Relaxed crystal structures

La3H2S2 (R-3m), relaxed in r2SCAN:
{"group": "R-3m", "cell": {"a": 4.112, "c": 30.355}, "sites": [["La", "3a", 0, 0, 0], ["La", "6c", 0, 0, 0.219], ["H", "6c", 0, 0, 0.139], ["S", "6c", 0, 0, 0.3905]]}

Y3H2S2 (R-3m), relaxed in r2SCAN:
{"group": "R-3m", "cell": {"a": 3.815, "c": 28.501}, "sites": [["Y", "3a", 0, 0, 0], ["Y", "6c", 0, 0, 0.2166], ["H", "6c", 0, 0, 0.139], ["S", "6c", 0, 0, 0.3912]]}

W3P2S2 (R3m), relaxed in r2SCAN:
{"group": "R3m", "cell": {"a": 3.235, "c": 38.443}, "sites": [["W", "3a", 0, 0, 0], ["W", "3a", 0, 0, 0.0824], ["W", "3a", 0, 0, 0.9176], ["P", "3a", 0, 0, 0.7082], ["P", "3a", 0, 0, 0.6251], ["S", "3a", 0, 0, 0.7892], ["S", "3a", 0, 0, 0.5442]]}

Mo3P2S2 (R3m), relaxed in r2SCAN:
{"group": "R3m", "cell": {"a": 3.236, "c": 38.22}, "sites": [["Mo", "3a", 0, 0, 0], ["Mo", "3a", 0, 0, 0.0827], ["Mo", "3a", 0, 0, 0.9173], ["P", "3a", 0, 0, 0.7082], ["P", "3a", 0, 0, 0.6251], ["S", "3a", 0, 0, 0.7895], ["S", "3a", 0, 0, 0.5439]]}

Nb3B2S2 (P-6m2), relaxed in r2SCAN:
{"group": "P-6m2", "cell": {"a": 3.226, "c": 10.034}, "sites": [["Nb", "1a", 0, 0, 0], ["Nb", "2g", 0, 0, 0.3493], ["S", "2h", "1/3", "2/3", 0.1671], ["B", "1d", "1/3", "2/3", 0.5], ["B", "1f", "2/3", "1/3", 0.5]]}

Ta3B2S2 (P-6m2), relaxed in r2SCAN:
{"group": "P-6m2", "cell": {"a": 3.207, "c": 10.061}, "sites": [["Ta", "1a", 0, 0, 0], ["Ta", "2g", 0, 0, 0.3522], ["S", "2h", "1/3", "2/3", 0.1672], ["B", "1d", "1/3", "2/3", 0.5], ["B", "1f", "2/3", "1/3", 0.5]]}

Hf3H2S2 (R-3m), relaxed in PBEsol:
{"group": "R-3m", "cell": {"a": 3.282, "c": 29.417}, "sites": [["Hf", "3a", 0, 0, 0], ["Hf", "6c", 0, 0, 0.1184], ["H", "6c", 0, 0, 0.1885], ["S", "6c", 0, 0, 0.3936]]}

Ta3C2S2 (P-3m1), relaxed in r2SCAN:
{"group": "P-3m1", "cell": {"a": 3.262, "c": 11.974}, "sites": [["Ta", "1a", 0, 0, 0], ["Ta", "2d", "1/3", "2/3", 0.2018], ["C", "2d", "1/3", "2/3", 0.893], ["S", "2c", 0, 0, 0.337]]}

Ta3C2S2 (R-3m), relaxed in r2SCAN:
{"group": "R-3m", "cell": {"a": 3.259, "c": 34.294}, "sites": [["Ta", "3a", 0, 0, 0], ["Ta", "6c", 0, 0, 0.404], ["C", "6c", 0, 0, 0.296], ["S", "6c", 0, 0, 0.1178]]}
